Relaxed surfaces of Mg4Rh7P6 (Im-3m)

Miller indices refer to the conventional cell with roughly a = 7.8 Å. A slab's termination, or an adsorbate's site, needn't be the most stable one. Unless it was free, the lattice is the bulk crystal's, which may come from another functional.

A (111) slab (32 Mg, 48 P and 56 Rh atoms), relaxed in RPBE with the first 95 atoms held:
136
Lattice="11.2425 0 0 0 19.4725 0 0 0 23.5194" pbc="T T F"
Rh 0 0.002 6.463
Mg 5.621 3.228 6.781
P 1.895 5.404 6.803
P 9.347 5.404 6.803
P 0 8.671 6.806
Mg 0 12.996 6.778
P 3.737 15.128 6.802
P 7.506 15.128 6.802
P 5.621 18.414 6.801
Rh 4.206 0.767 7.136
Rh 7.036 0.767 7.136
Rh 2.768 3.243 7.131
Rh 8.474 3.243 7.131
Mg 0 3.409 7.096
Mg 2.704 8.053 7.102
Mg 8.538 8.053 7.102
Mg 5.621 13.086 7.097
Rh 1.432 15.456 7.132
Rh 9.811 15.456 7.132
Mg 2.947 17.769 7.093
Mg 8.295 17.769 7.093
Rh 4.184 5.658 7.164
Rh 7.059 5.658 7.164
Rh 1.387 10.531 7.161
Rh 9.856 10.531 7.161
Rh 2.817 13.021 7.164
Rh 8.425 13.021 7.164
P 1.836 1.053 7.343
P 9.406 1.053 7.343
P 5.621 7.562 7.31
P 3.755 10.819 7.314
P 7.487 10.819 7.314
P 0 17.363 7.348
Rh 0 6.493 8.276
Rh 5.621 16.224 8.272
P 3.825 2.208 9.043
P 7.418 2.208 9.043
P 5.621 5.32 9.043
P 1.796 11.945 9.043
P 9.446 11.945 9.043
P 0 15.056 9.043
Mg 0 0 9.362
Rh 2.811 0 9.362
Mg 5.621 0 9.362
Rh 8.432 0 9.362
Rh 1.405 2.434 9.362
Rh 9.837 2.434 9.362
Mg 2.811 4.868 9.362
Mg 8.432 4.868 9.362
Rh 4.216 7.302 9.362
Rh 7.027 7.302 9.362
Mg 0 9.736 9.362
Rh 2.811 9.736 9.362
Mg 5.621 9.736 9.362
Rh 8.432 9.736 9.362
Rh 4.216 12.17 9.362
Rh 7.027 12.17 9.362
Mg 2.811 14.604 9.362
Mg 8.432 14.604 9.362
Rh 1.405 17.038 9.362
Rh 9.837 17.038 9.362
P 0 4.416 9.682
P 1.796 7.528 9.682
P 9.446 7.528 9.682
P 5.621 14.153 9.682
P 3.825 17.264 9.682
P 7.418 17.264 9.682
Rh 5.621 3.245 10.51
Rh 0 12.982 10.51
P 0 2.074 11.338
P 3.825 8.699 11.338
P 7.418 8.699 11.338
P 5.621 11.811 11.338
P 1.796 18.435 11.338
P 9.446 18.435 11.338
Mg 2.811 1.623 11.657
Mg 8.432 1.623 11.657
Rh 1.405 4.057 11.657
Rh 9.837 4.057 11.657
Mg 0 6.491 11.657
Rh 2.811 6.491 11.657
Mg 5.621 6.491 11.657
Rh 8.432 6.491 11.657
Rh 1.405 8.925 11.657
Rh 9.837 8.925 11.657
Mg 2.811 11.359 11.657
Mg 8.432 11.359 11.657
Rh 4.216 13.793 11.657
Rh 7.027 13.793 11.657
Mg 0 16.227 11.657
Rh 2.811 16.227 11.657
Mg 5.621 16.227 11.657
Rh 8.432 16.227 11.657
Rh 4.216 18.661 11.657
Rh 7.027 18.661 11.657
P 5.621 1.17 12.042
P 3.816 4.289 12.029
P 7.426 4.289 12.029
P 0 10.894 12.023
P 1.801 14.018 12.036
P 9.442 14.018 12.036
Rh 0 0.002 12.746
Rh 5.621 9.735 12.742
P 1.859 5.414 13.712
P 9.383 5.414 13.712
P 0 8.655 13.716
P 3.789 15.176 13.68
P 7.453 15.176 13.68
P 5.621 18.333 13.676
Rh 4.181 0.763 13.91
Rh 7.061 0.763 13.91
Mg 0 3.144 13.923
Rh 2.791 3.205 13.877
Rh 8.451 3.205 13.877
Rh 4.23 5.708 13.879
Rh 7.012 5.708 13.879
Mg 2.916 8.174 13.92
Mg 8.327 8.174 13.92
Rh 1.444 10.56 13.875
Rh 9.799 10.56 13.875
Mg 5.621 12.819 13.924
Rh 2.864 12.981 13.911
Rh 8.379 12.981 13.911
Rh 1.419 15.47 13.905
Rh 9.823 15.47 13.905
Mg 2.678 17.927 13.927
Mg 8.564 17.927 13.927
P 1.876 1.094 14.218
P 9.366 1.094 14.218
P 5.621 7.565 14.218
P 3.733 10.818 14.219
P 7.51 10.818 14.219
P 0 17.295 14.217
Mg 5.621 3.236 14.262
Mg 0 12.995 14.262
Rh 5.621 16.226 14.566

A (111) slab with O added as an adsorbate (32 Mg, 1 O, 48 P and 56 Rh atoms), relaxed in RPBE with the first 95 atoms held:
137
Lattice="11.2425 0 0 0 19.4725 0 0 0 23.5194" pbc="T T F"
Rh 0 0.002 6.463
Mg 5.621 3.228 6.781
P 1.895 5.404 6.803
P 9.347 5.404 6.803
P 0 8.671 6.806
Mg 0 12.996 6.778
P 3.737 15.128 6.802
P 7.506 15.128 6.802
P 5.621 18.414 6.801
Rh 4.206 0.767 7.136
Rh 7.036 0.767 7.136
Rh 2.768 3.243 7.131
Rh 8.474 3.243 7.131
Mg 0 3.409 7.096
Mg 2.704 8.053 7.102
Mg 8.538 8.053 7.102
Mg 5.621 13.086 7.097
Rh 1.432 15.456 7.132
Rh 9.811 15.456 7.132
Mg 2.947 17.769 7.093
Mg 8.295 17.769 7.093
Rh 4.184 5.658 7.164
Rh 7.059 5.658 7.164
Rh 1.387 10.531 7.161
Rh 9.856 10.531 7.161
Rh 2.817 13.021 7.164
Rh 8.425 13.021 7.164
P 1.836 1.053 7.343
P 9.406 1.053 7.343
P 5.621 7.562 7.31
P 3.755 10.819 7.314
P 7.487 10.819 7.314
P 0 17.363 7.348
Rh 0 6.493 8.276
Rh 5.621 16.224 8.272
P 3.825 2.208 9.043
P 7.418 2.208 9.043
P 5.621 5.32 9.043
P 1.796 11.945 9.043
P 9.446 11.945 9.043
P 0 15.056 9.043
Mg 0 0 9.362
Rh 2.811 0 9.362
Mg 5.621 0 9.362
Rh 8.432 0 9.362
Rh 1.405 2.434 9.362
Rh 9.837 2.434 9.362
Mg 2.811 4.868 9.362
Mg 8.432 4.868 9.362
Rh 4.216 7.302 9.362
Rh 7.027 7.302 9.362
Mg 0 9.736 9.362
Rh 2.811 9.736 9.362
Mg 5.621 9.736 9.362
Rh 8.432 9.736 9.362
Rh 4.216 12.17 9.362
Rh 7.027 12.17 9.362
Mg 2.811 14.604 9.362
Mg 8.432 14.604 9.362
Rh 1.405 17.038 9.362
Rh 9.837 17.038 9.362
P 0 4.416 9.682
P 1.796 7.528 9.682
P 9.446 7.528 9.682
P 5.621 14.153 9.682
P 3.825 17.264 9.682
P 7.418 17.264 9.682
Rh 5.621 3.245 10.51
Rh 0 12.982 10.51
P 0 2.074 11.338
P 3.825 8.699 11.338
P 7.418 8.699 11.338
P 5.621 11.811 11.338
P 1.796 18.435 11.338
P 9.446 18.435 11.338
Mg 2.811 1.623 11.657
Mg 8.432 1.623 11.657
Rh 1.405 4.057 11.657
Rh 9.837 4.057 11.657
Mg 0 6.491 11.657
Rh 2.811 6.491 11.657
Mg 5.621 6.491 11.657
Rh 8.432 6.491 11.657
Rh 1.405 8.925 11.657
Rh 9.837 8.925 11.657
Mg 2.811 11.359 11.657
Mg 8.432 11.359 11.657
Rh 4.216 13.793 11.657
Rh 7.027 13.793 11.657
Mg 0 16.227 11.657
Rh 2.811 16.227 11.657
Mg 5.621 16.227 11.657
Rh 8.432 16.227 11.657
Rh 4.216 18.661 11.657
Rh 7.027 18.661 11.657
P 5.621 1.169 12.043
P 3.82 4.291 12.021
P 7.422 4.291 12.021
P 0 10.948 11.964
P 1.805 14.025 12.042
P 9.438 14.025 12.042
Rh 5.621 9.742 12.738
Rh 0 19.469 12.747
P 1.875 5.378 13.707
P 9.368 5.378 13.707
P 0 8.822 13.671
P 3.789 15.193 13.682
P 7.453 15.193 13.682
P 5.621 18.331 13.675
Rh 1.449 10.616 13.837
Rh 9.793 10.616 13.837
Rh 4.185 0.757 13.912
Rh 7.057 0.757 13.912
Mg 0 3.139 13.924
Rh 2.805 3.191 13.867
Rh 8.437 3.191 13.867
Rh 4.233 5.703 13.88
Rh 7.01 5.703 13.88
Mg 2.903 8.168 13.944
Mg 8.339 8.168 13.944
Mg 5.621 12.845 13.931
Rh 2.872 13.005 13.922
Rh 8.37 13.005 13.922
Rh 1.42 15.483 13.908
Rh 9.823 15.483 13.908
Mg 2.679 17.931 13.929
Mg 8.563 17.931 13.929
P 1.876 1.089 14.22
P 9.367 1.089 14.22
P 5.621 7.568 14.218
P 3.744 10.835 14.213
P 7.499 10.835 14.213
P 0 17.306 14.214
Mg 5.621 3.233 14.27
Mg 0 13.037 14.279
Rh 5.621 16.237 14.575
O 0 7.714 14.735

A (111) slab with O added as an adsorbate (32 Mg, 1 O, 48 P and 56 Rh atoms), relaxed in RPBE with the first 95 atoms held:
137
Lattice="11.2425 0 0 0 19.4725 0 0 0 23.5194" pbc="T T F"
Rh 0 0.002 6.463
Mg 5.621 3.228 6.781
P 1.895 5.404 6.803
P 9.347 5.404 6.803
P 0 8.671 6.806
Mg 0 12.996 6.778
P 3.737 15.128 6.802
P 7.506 15.128 6.802
P 5.621 18.414 6.801
Rh 4.206 0.767 7.136
Rh 7.036 0.767 7.136
Rh 2.768 3.243 7.131
Rh 8.474 3.243 7.131
Mg 0 3.409 7.096
Mg 2.704 8.053 7.102
Mg 8.538 8.053 7.102
Mg 5.621 13.086 7.097
Rh 1.432 15.456 7.132
Rh 9.811 15.456 7.132
Mg 2.947 17.769 7.093
Mg 8.295 17.769 7.093
Rh 4.184 5.658 7.164
Rh 7.059 5.658 7.164
Rh 1.387 10.531 7.161
Rh 9.856 10.531 7.161
Rh 2.817 13.021 7.164
Rh 8.425 13.021 7.164
P 1.836 1.053 7.343
P 9.406 1.053 7.343
P 5.621 7.562 7.31
P 3.755 10.819 7.314
P 7.487 10.819 7.314
P 0 17.363 7.348
Rh 0 6.493 8.276
Rh 5.621 16.224 8.272
P 3.825 2.208 9.043
P 7.418 2.208 9.043
P 5.621 5.32 9.043
P 1.796 11.945 9.043
P 9.446 11.945 9.043
P 0 15.056 9.043
Mg 0 0 9.362
Rh 2.811 0 9.362
Mg 5.621 0 9.362
Rh 8.432 0 9.362
Rh 1.405 2.434 9.362
Rh 9.837 2.434 9.362
Mg 2.811 4.868 9.362
Mg 8.432 4.868 9.362
Rh 4.216 7.302 9.362
Rh 7.027 7.302 9.362
Mg 0 9.736 9.362
Rh 2.811 9.736 9.362
Mg 5.621 9.736 9.362
Rh 8.432 9.736 9.362
Rh 4.216 12.17 9.362
Rh 7.027 12.17 9.362
Mg 2.811 14.604 9.362
Mg 8.432 14.604 9.362
Rh 1.405 17.038 9.362
Rh 9.837 17.038 9.362
P 0 4.416 9.682
P 1.796 7.528 9.682
P 9.446 7.528 9.682
P 5.621 14.153 9.682
P 3.825 17.264 9.682
P 7.418 17.264 9.682
Rh 5.621 3.245 10.51
Rh 0 12.982 10.51
P 0 2.074 11.338
P 3.825 8.699 11.338
P 7.418 8.699 11.338
P 5.621 11.811 11.338
P 1.796 18.435 11.338
P 9.446 18.435 11.338
Mg 2.811 1.623 11.657
Mg 8.432 1.623 11.657
Rh 1.405 4.057 11.657
Rh 9.837 4.057 11.657
Mg 0 6.491 11.657
Rh 2.811 6.491 11.657
Mg 5.621 6.491 11.657
Rh 8.432 6.491 11.657
Rh 1.405 8.925 11.657
Rh 9.837 8.925 11.657
Mg 2.811 11.359 11.657
Mg 8.432 11.359 11.657
Rh 4.216 13.793 11.657
Rh 7.027 13.793 11.657
Mg 0 16.227 11.657
Rh 2.811 16.227 11.657
Mg 5.621 16.227 11.657
Rh 8.432 16.227 11.657
Rh 4.216 18.661 11.657
Rh 7.027 18.661 11.657
P 5.621 1.17 12.041
P 3.818 4.286 12.022
P 7.429 4.287 12.031
P 11.241 10.926 12.011
P 1.819 14.002 12.047
P 9.447 14.017 12.04
Rh 5.582 9.746 12.751
Rh 0.006 19.47 12.75
P 1.863 5.405 13.717
P 9.393 5.423 13.705
P 0.026 8.717 13.69
P 3.803 15.169 13.676
P 7.462 15.189 13.68
P 5.627 18.337 13.677
Rh 1.409 10.681 13.797
Rh 4.186 0.763 13.909
Rh 7.065 0.768 13.906
Mg 0.005 3.131 13.923
Rh 2.795 3.199 13.873
Rh 8.462 3.208 13.88
Rh 4.245 5.686 13.871
Rh 7.022 5.705 13.877
Mg 8.295 8.195 13.915
Rh 9.764 10.558 13.877
Rh 8.381 12.995 13.914
Rh 1.429 15.463 13.906
Rh 9.832 15.48 13.906
Mg 2.687 17.926 13.926
Mg 8.578 17.937 13.924
Mg 5.639 12.893 13.954
Rh 2.903 12.979 13.971
Mg 2.787 8.068 14.076
P 1.879 1.089 14.221
P 9.37 1.092 14.225
P 5.618 7.547 14.199
P 3.774 10.753 14.167
P 7.478 10.845 14.24
P 0.018 17.293 14.222
Mg 5.629 3.231 14.267
Mg 11.226 13.013 14.308
Rh 5.628 16.23 14.569
O 3.256 9.682 15.259

A (111) slab with CO added as an adsorbate (1 C, 32 Mg, 1 O, 48 P and 56 Rh atoms), relaxed in RPBE with the first 95 atoms held:
138
Lattice="11.2425 0 0 0 19.4725 0 0 0 23.5194" pbc="T T F"
Rh 0 0.002 6.463
Mg 5.621 3.228 6.781
P 1.895 5.404 6.803
P 9.347 5.404 6.803
P 0 8.671 6.806
Mg 0 12.996 6.778
P 3.737 15.128 6.802
P 7.506 15.128 6.802
P 5.621 18.414 6.801
Rh 4.206 0.767 7.136
Rh 7.036 0.767 7.136
Rh 2.768 3.243 7.131
Rh 8.474 3.243 7.131
Mg 0 3.409 7.096
Mg 2.704 8.053 7.102
Mg 8.538 8.053 7.102
Mg 5.621 13.086 7.097
Rh 1.432 15.456 7.132
Rh 9.811 15.456 7.132
Mg 2.947 17.769 7.093
Mg 8.295 17.769 7.093
Rh 4.184 5.658 7.164
Rh 7.059 5.658 7.164
Rh 1.387 10.531 7.161
Rh 9.856 10.531 7.161
Rh 2.817 13.021 7.164
Rh 8.425 13.021 7.164
P 1.836 1.053 7.343
P 9.406 1.053 7.343
P 5.621 7.562 7.31
P 3.755 10.819 7.314
P 7.487 10.819 7.314
P 0 17.363 7.348
Rh 0 6.493 8.276
Rh 5.621 16.224 8.272
P 3.825 2.208 9.043
P 7.418 2.208 9.043
P 5.621 5.32 9.043
P 1.796 11.945 9.043
P 9.446 11.945 9.043
P 0 15.056 9.043
Mg 0 0 9.362
Rh 2.811 0 9.362
Mg 5.621 0 9.362
Rh 8.432 0 9.362
Rh 1.405 2.434 9.362
Rh 9.837 2.434 9.362
Mg 2.811 4.868 9.362
Mg 8.432 4.868 9.362
Rh 4.216 7.302 9.362
Rh 7.027 7.302 9.362
Mg 0 9.736 9.362
Rh 2.811 9.736 9.362
Mg 5.621 9.736 9.362
Rh 8.432 9.736 9.362
Rh 4.216 12.17 9.362
Rh 7.027 12.17 9.362
Mg 2.811 14.604 9.362
Mg 8.432 14.604 9.362
Rh 1.405 17.038 9.362
Rh 9.837 17.038 9.362
P 0 4.416 9.682
P 1.796 7.528 9.682
P 9.446 7.528 9.682
P 5.621 14.153 9.682
P 3.825 17.264 9.682
P 7.418 17.264 9.682
Rh 5.621 3.245 10.51
Rh 0 12.982 10.51
P 0 2.074 11.338
P 3.825 8.699 11.338
P 7.418 8.699 11.338
P 5.621 11.811 11.338
P 1.796 18.435 11.338
P 9.446 18.435 11.338
Mg 2.811 1.623 11.657
Mg 8.432 1.623 11.657
Rh 1.405 4.057 11.657
Rh 9.837 4.057 11.657
Mg 0 6.491 11.657
Rh 2.811 6.491 11.657
Mg 5.621 6.491 11.657
Rh 8.432 6.491 11.657
Rh 1.405 8.925 11.657
Rh 9.837 8.925 11.657
Mg 2.811 11.359 11.657
Mg 8.432 11.359 11.657
Rh 4.216 13.793 11.657
Rh 7.027 13.793 11.657
Mg 0 16.227 11.657
Rh 2.811 16.227 11.657
Mg 5.621 16.227 11.657
Rh 8.432 16.227 11.657
Rh 4.216 18.661 11.657
Rh 7.027 18.661 11.657
P 5.618 1.173 12.036
P 3.815 4.288 12.031
P 7.426 4.291 12.028
P 0.003 10.907 12.012
P 1.8 14.023 12.033
P 9.422 14.01 12.022
Rh 11.238 0.002 12.747
Rh 5.628 9.724 12.713
P 7.404 15.245 13.632
P 1.854 5.427 13.709
P 9.384 5.415 13.714
P 11.212 8.698 13.717
P 3.78 15.169 13.684
P 5.623 18.358 13.674
Rh 9.766 10.601 13.834
Rh 4.18 0.768 13.91
Rh 7.059 0.778 13.904
Mg 11.241 3.147 13.925
Rh 2.783 3.212 13.879
Rh 8.452 3.211 13.877
Rh 4.226 5.708 13.88
Rh 7.01 5.708 13.878
Mg 8.361 8.142 13.94
Mg 2.924 8.188 13.914
Rh 1.425 10.57 13.874
Mg 5.606 12.775 13.934
Rh 2.848 12.989 13.909
Rh 1.414 15.477 13.908
Rh 9.792 15.482 13.911
Mg 2.667 17.936 13.919
Mg 8.566 17.953 13.927
P 1.873 1.1 14.221
P 9.369 1.102 14.221
P 5.619 7.563 14.204
P 7.484 10.707 14.196
P 3.722 10.822 14.219
Mg 11.237 13.011 14.22
Rh 8.309 13.08 14.164
P 11.224 17.287 14.201
Mg 5.618 3.24 14.268
Rh 5.587 16.269 14.57
C 8.544 13.128 16.028
O 8.658 13.182 17.184

A (111) slab with CO added as an adsorbate (1 C, 32 Mg, 1 O, 48 P and 56 Rh atoms), relaxed in RPBE with the first 95 atoms held:
138
Lattice="11.2425 0 0 0 19.4725 0 0 0 23.5194" pbc="T T F"
Rh 0 0.002 6.463
Mg 5.621 3.228 6.781
P 1.895 5.404 6.803
P 9.347 5.404 6.803
P 0 8.671 6.806
Mg 0 12.996 6.778
P 3.737 15.128 6.802
P 7.506 15.128 6.802
P 5.621 18.414 6.801
Rh 4.206 0.767 7.136
Rh 7.036 0.767 7.136
Rh 2.768 3.243 7.131
Rh 8.474 3.243 7.131
Mg 0 3.409 7.096
Mg 2.704 8.053 7.102
Mg 8.538 8.053 7.102
Mg 5.621 13.086 7.097
Rh 1.432 15.456 7.132
Rh 9.811 15.456 7.132
Mg 2.947 17.769 7.093
Mg 8.295 17.769 7.093
Rh 4.184 5.658 7.164
Rh 7.059 5.658 7.164
Rh 1.387 10.531 7.161
Rh 9.856 10.531 7.161
Rh 2.817 13.021 7.164
Rh 8.425 13.021 7.164
P 1.836 1.053 7.343
P 9.406 1.053 7.343
P 5.621 7.562 7.31
P 3.755 10.819 7.314
P 7.487 10.819 7.314
P 0 17.363 7.348
Rh 0 6.493 8.276
Rh 5.621 16.224 8.272
P 3.825 2.208 9.043
P 7.418 2.208 9.043
P 5.621 5.32 9.043
P 1.796 11.945 9.043
P 9.446 11.945 9.043
P 0 15.056 9.043
Mg 0 0 9.362
Rh 2.811 0 9.362
Mg 5.621 0 9.362
Rh 8.432 0 9.362
Rh 1.405 2.434 9.362
Rh 9.837 2.434 9.362
Mg 2.811 4.868 9.362
Mg 8.432 4.868 9.362
Rh 4.216 7.302 9.362
Rh 7.027 7.302 9.362
Mg 0 9.736 9.362
Rh 2.811 9.736 9.362
Mg 5.621 9.736 9.362
Rh 8.432 9.736 9.362
Rh 4.216 12.17 9.362
Rh 7.027 12.17 9.362
Mg 2.811 14.604 9.362
Mg 8.432 14.604 9.362
Rh 1.405 17.038 9.362
Rh 9.837 17.038 9.362
P 0 4.416 9.682
P 1.796 7.528 9.682
P 9.446 7.528 9.682
P 5.621 14.153 9.682
P 3.825 17.264 9.682
P 7.418 17.264 9.682
Rh 5.621 3.245 10.51
Rh 0 12.982 10.51
P 0 2.074 11.338
P 3.825 8.699 11.338
P 7.418 8.699 11.338
P 5.621 11.811 11.338
P 1.796 18.435 11.338
P 9.446 18.435 11.338
Mg 2.811 1.623 11.657
Mg 8.432 1.623 11.657
Rh 1.405 4.057 11.657
Rh 9.837 4.057 11.657
Mg 0 6.491 11.657
Rh 2.811 6.491 11.657
Mg 5.621 6.491 11.657
Rh 8.432 6.491 11.657
Rh 1.405 8.925 11.657
Rh 9.837 8.925 11.657
Mg 2.811 11.359 11.657
Mg 8.432 11.359 11.657
Rh 4.216 13.793 11.657
Rh 7.027 13.793 11.657
Mg 0 16.227 11.657
Rh 2.811 16.227 11.657
Mg 5.621 16.227 11.657
Rh 8.432 16.227 11.657
Rh 4.216 18.661 11.657
Rh 7.027 18.661 11.657
P 5.631 1.168 12.029
P 3.825 4.296 12.013
P 7.466 4.315 12.029
P 0.004 10.899 12.017
P 1.801 14.018 12.039
P 9.444 14.021 12.037
Rh 5.64 9.731 12.742
Rh -0.001 0.021 12.75
P 9.577 5.525 13.619
P 1.924 5.423 13.737
P 0.017 8.673 13.723
P 3.793 15.183 13.683
P 7.456 15.185 13.679
P 5.648 18.357 13.694
Rh 4.193 0.76 13.904
Rh 7.101 0.788 13.899
Mg 0.038 3.158 13.945
Rh 2.808 3.212 13.868
Rh 4.295 5.718 13.861
Mg 2.927 8.176 13.92
Mg 8.358 8.197 13.944
Rh 1.454 10.57 13.871
Rh 9.811 10.572 13.871
Mg 5.623 12.829 13.926
Rh 2.867 12.988 13.912
Rh 8.38 12.989 13.912
Rh 1.42 15.473 13.905
Rh 9.824 15.475 13.907
Mg 2.685 17.925 13.927
Mg 8.566 17.929 13.927
Rh 8.499 3.324 14.058
Rh 7.145 5.684 14.067
P 1.891 1.097 14.206
P 9.368 1.139 14.176
Mg 5.588 3.201 14.203
P 5.657 7.551 14.187
P 3.744 10.821 14.22
P 7.518 10.825 14.217
P 0.002 17.302 14.221
Mg 0.004 13.005 14.266
Rh 5.629 16.238 14.561
C 7.612 4.409 15.589
O 7.618 4.385 16.773
